Relaxed crystal structures

Ta4Ge4P (P1), no spin, relaxed in r2SCAN:
{"group": "P1", "cell": {"a": 5.055, "b": 5.96, "c": 4.946, "alpha": 89.04, "beta": 91.46, "gamma": 92.99}, "sites": [["Ta", "1a", 0.1, 0.1, 0.1], ["Ta", "1a", 0.3618, 0.8664, 0.6446], ["Ta", "1a", 0.8912, 0.6226, 0.3699], ["Ta", "1a", 0.6405, 0.3736, 0.881], ["Ge", "1a", 0.3995, 0.451, 0.3808], ["Ge", "1a", 0.5762, 0.9873, 0.1743], ["Ge", "1a", 0.928, 0.1523, 0.5721], ["Ge", "1a", 0.1589, 0.5049, 0.8931], ["P", "1a", 0.8167, 0.776, 0.8528]]}
